Relaxed surfaces of CaSr2O3 (Fddd)

Miller indices refer to the conventional cell with roughly a = 7.1 Å, b = 10.1 Å, c = 21.3 Å. A slab's termination, or an adsorbate's site, needn't be the most stable one. Unless it was free, the lattice is the bulk crystal's, which may come from another functional.

A (010) slab (12 Ca, 36 O and 24 Sr atoms), relaxed in r2SCAN+rVV10:
72
Lattice="7.1078 0 0 -3.5539 10.6554 0 0 0 28.0769" pbc="T T F"
Sr 0.869 2.624 7.74
Sr 4.461 2.704 7.74
Sr 0.883 6.212 7.715
Sr 0.894 9.771 7.715
O 2.62 0.834 7.798
O 2.711 4.494 7.798
O -0.978 7.997 7.825
O 2.755 7.986 7.825
O 6.26 0.826 7.884
O -0.929 4.502 7.884
Ca 4.456 6.25 7.887
Ca -2.679 9.733 7.887
O 0.807 2.661 10.222
O 4.524 2.667 10.222
O 4.482 6.172 10.228
O -2.705 9.811 10.228
Sr 2.675 0.88 10.265
Ca 6.208 0.89 10.252
Ca -0.877 4.438 10.252
Sr 2.656 4.447 10.265
O 0.85 6.165 10.288
Sr -0.867 7.978 10.29
Sr 2.644 8.005 10.29
O 0.927 9.818 10.288
O 6.178 0.836 12.723
O -0.847 4.492 12.723
O 2.706 0.834 12.849
Sr 4.444 2.647 12.765
Sr 0.887 2.68 12.765
O 2.625 4.494 12.849
Ca 0.889 6.217 12.795
Sr 4.444 6.205 12.783
O -0.804 7.991 12.803
O 2.581 7.992 12.803
Sr -2.667 9.778 12.783
Ca 0.888 9.766 12.795
O 0.929 6.162 15.228
O 0.848 9.821 15.228
Ca 2.666 0.889 15.282
Sr 6.221 0.877 15.294
O 0.973 2.663 15.274
O 4.358 2.665 15.274
Ca 2.665 4.438 15.282
Sr -0.89 4.45 15.294
Sr -0.89 8.008 15.312
Sr 2.667 7.975 15.312
O 4.401 6.164 15.354
O -2.624 9.819 15.354
O 2.627 0.838 17.789
O 6.259 0.845 17.849
Sr 0.91 2.65 17.787
Sr 4.421 2.677 17.787
O -0.928 4.483 17.849
O 2.704 4.49 17.789
Sr 0.898 6.208 17.812
Ca 4.431 6.217 17.825
Ca -2.654 9.766 17.825
Sr 0.879 9.775 17.812
O -0.97 7.988 17.855
O 2.747 7.995 17.855
Ca 6.233 0.923 20.19
Ca -0.902 4.405 20.19
O 4.483 6.153 20.192
O -2.706 9.83 20.192
O 0.799 2.669 20.252
O 4.532 2.659 20.252
O 0.843 6.162 20.279
Sr -0.908 7.952 20.337
Sr 2.685 8.031 20.337
O 0.934 9.821 20.279
Sr 2.66 0.885 20.362
Sr 2.671 4.443 20.362

A (103) slab (20 Ca, 60 O and 40 Sr atoms), relaxed in r2SCAN+rVV10:
120
Lattice="10.0482 0 0 0 15.0735 0 0 0 25.5804" pbc="T T F"
Sr 3.737 3.738 7.734
Sr 1.243 6.302 7.747
Sr 6.295 6.276 7.715
Sr 1.287 11.275 7.734
Sr 3.781 13.839 7.747
Sr 8.777 13.813 7.715
Sr 6.296 1.264 7.756
O 8.857 1.329 7.843
O 1.198 3.697 7.827
O 6.341 3.759 7.796
O 3.777 6.337 7.81
Sr 8.776 8.8 7.756
O 6.215 8.866 7.843
O 3.826 11.234 7.827
O 8.732 11.296 7.796
O 1.247 13.873 7.81
Ca 1.241 1.274 7.894
O 3.701 1.272 7.895
Ca 8.826 3.763 7.895
O 8.789 6.21 7.897
O 1.323 8.809 7.895
Ca 3.783 8.811 7.894
Ca 6.247 11.299 7.895
O 6.283 13.746 7.897
O 6.226 1.192 10.226
O 1.307 1.252 10.233
O 8.8 3.815 10.243
O 8.846 8.728 10.226
O 3.717 8.788 10.233
O 6.272 11.352 10.243
Sr 8.781 1.235 10.288
Ca 3.778 1.257 10.263
O 3.764 3.708 10.287
Sr 1.269 3.771 10.29
Sr 6.271 3.786 10.282
O 1.198 6.346 10.252
Sr 3.772 6.278 10.277
O 6.341 6.293 10.302
Ca 8.791 6.283 10.26
Ca 1.246 8.793 10.263
Sr 6.292 8.772 10.288
O 1.26 11.245 10.287
Sr 3.755 11.308 10.29
Sr 8.802 11.323 10.282
Sr 1.252 13.815 10.277
Ca 6.282 13.82 10.26
O 8.732 13.83 10.302
O 3.826 13.883 10.252
O 3.77 1.318 12.722
O 8.728 6.267 12.714
O 1.254 8.855 12.722
O 6.344 13.804 12.714
Sr 6.28 1.244 12.769
Sr 1.256 1.265 12.811
Ca 3.771 3.768 12.792
O 6.216 3.839 12.801
Sr 8.79 3.771 12.809
O 3.832 6.207 12.779
Sr 1.258 6.275 12.771
Ca 6.277 6.278 12.788
Sr 3.768 8.802 12.811
Sr 8.792 8.781 12.769
Ca 1.253 11.304 12.792
Sr 6.282 11.308 12.809
O 8.856 11.376 12.801
O 1.192 13.743 12.779
Sr 3.766 13.811 12.771
Ca 8.795 13.815 12.788
O 8.794 1.191 12.858
O 1.32 3.779 12.866
O 6.278 8.728 12.858
O 3.704 11.316 12.866
Sr 3.757 1.274 15.292
O 6.332 1.258 15.347
Ca 8.802 1.253 15.317
O 8.851 3.7 15.329
Ca 1.258 3.763 15.32
O 3.707 3.753 15.278
Sr 6.276 3.768 15.304
O 1.248 6.231 15.337
Sr 3.778 6.26 15.298
O 6.284 6.338 15.293
Sr 8.779 6.275 15.291
Sr 1.268 8.811 15.292
Ca 6.271 8.789 15.317
O 8.741 8.794 15.347
O 6.222 11.237 15.329
O 1.317 11.29 15.278
Ca 3.766 11.3 15.32
Sr 8.796 11.304 15.304
Sr 1.247 13.796 15.298
O 3.776 13.768 15.337
Sr 6.293 13.811 15.291
O 8.789 13.875 15.293
O 1.202 1.318 15.354
O 3.822 8.854 15.354
O 3.833 1.18 17.737
Ca 6.265 1.235 17.687
O 8.725 1.237 17.686
O 1.259 3.836 17.684
Ca 1.223 6.283 17.685
O 1.191 8.717 17.737
O 6.347 8.774 17.686
Ca 8.807 8.772 17.687
O 3.765 11.373 17.684
Ca 3.802 13.82 17.685
Sr 1.272 1.246 17.825
O 6.272 3.709 17.771
Sr 8.805 3.744 17.833
O 3.707 6.287 17.784
Sr 6.311 6.308 17.847
O 8.85 6.349 17.754
Sr 3.752 8.782 17.825
O 8.801 11.246 17.771
Sr 6.267 11.28 17.833
O 1.317 13.824 17.784
Sr 8.761 13.845 17.847
O 6.222 13.885 17.754
Sr 3.753 3.77 17.866
Sr 1.271 11.307 17.866

A (102) slab (16 Ca, 48 O and 32 Sr atoms), relaxed in r2SCAN+rVV10 with the first 39 atoms held:
96
Lattice="10.0482 0 0 5.0241 12.8085 0 0 0 26.8619" pbc="T T F"
O 8.851 11.503 11.217
Sr 6.28 11.559 11.209
Ca 11.304 11.573 11.218
Sr 3.768 9.117 11.716
Ca 8.792 9.103 11.706
O 11.246 9.173 11.707
O 6.338 9.13 11.771
O 8.792 6.687 12.135
Sr 11.304 6.625 12.189
Sr 6.28 6.661 12.213
O 3.768 6.598 12.268
O 11.363 4.155 12.632
O 6.222 4.113 12.696
Ca 3.768 4.183 12.696
Sr 8.792 4.169 12.687
Sr 1.256 1.727 13.194
Ca 6.28 1.713 13.185
O 8.734 1.74 13.249
O 3.826 1.783 13.185
O 11.304 12.105 13.613
O 6.28 12.017 13.746
Sr 8.792 12.043 13.668
Sr 13.816 12.079 13.691
O 8.734 9.573 14.11
O 3.826 9.531 14.174
Ca 6.28 9.601 14.174
Sr 11.304 9.587 14.165
Ca 3.768 7.131 14.663
Sr 8.792 7.145 14.672
O 6.222 7.201 14.663
O 11.363 7.158 14.727
O 3.768 4.715 15.091
Sr 6.28 4.653 15.146
O 8.792 4.626 15.224
Sr 11.304 4.688 15.17
Sr 3.768 2.197 15.643
O 6.338 2.183 15.588
O 1.198 2.141 15.652
Ca 8.792 2.21 15.653
Sr 3.706 2.929 7.7
Sr 8.842 2.967 7.717
O 6.276 2.921 7.796
O 1.246 2.863 7.925
O 3.693 0.65 8.309
Sr 6.303 0.595 8.254
O 8.851 0.622 8.336
Ca 1.223 0.65 8.42
Sr 8.786 11.042 8.78
O 6.212 11.105 8.815
O 11.372 11.047 8.906
Ca 13.819 11.085 8.884
Sr 6.292 8.617 9.196
Sr 11.292 8.626 9.231
O 3.776 8.686 9.281
O 8.788 8.576 9.396
Sr 3.75 6.209 9.757
O 6.34 6.238 9.797
O 11.246 6.163 9.798
Ca 8.808 6.257 9.867
O 3.701 3.746 10.078
Sr 6.282 3.766 10.073
O 8.852 3.812 10.061
Ca 11.296 3.755 10.073
O 1.244 1.232 10.699
Sr 8.769 1.246 10.743
Sr 3.785 1.262 10.745
O 6.283 1.152 10.767
O 13.761 11.566 11.16
Ca 6.266 12.556 16.132
Sr 11.323 12.567 16.1
O 8.738 12.563 16.174
O 13.874 12.642 16.16
Sr 8.796 10.022 16.798
Sr 13.81 9.997 16.798
O 6.285 10.105 16.801
O 11.293 9.997 16.851
O 3.699 7.511 16.962
Ca 11.301 7.522 17.032
O 8.86 7.467 17.06
Sr 6.282 7.555 17.106
Ca 8.815 5.146 17.508
Sr 3.746 5.189 17.643
O 6.334 5.165 17.585
O 11.254 5.221 17.562
O 8.793 2.813 17.947
Sr 1.241 2.734 18.111
O 3.77 2.696 18.06
Sr 6.296 2.755 18.138
Ca 3.776 0.313 18.448
O 1.318 0.278 18.463
O 6.221 0.28 18.507
Sr 8.79 0.357 18.581
Ca 11.271 10.909 19.021
O 8.869 10.955 19.047
O 13.706 10.864 19.08
Sr 6.327 10.862 19.16
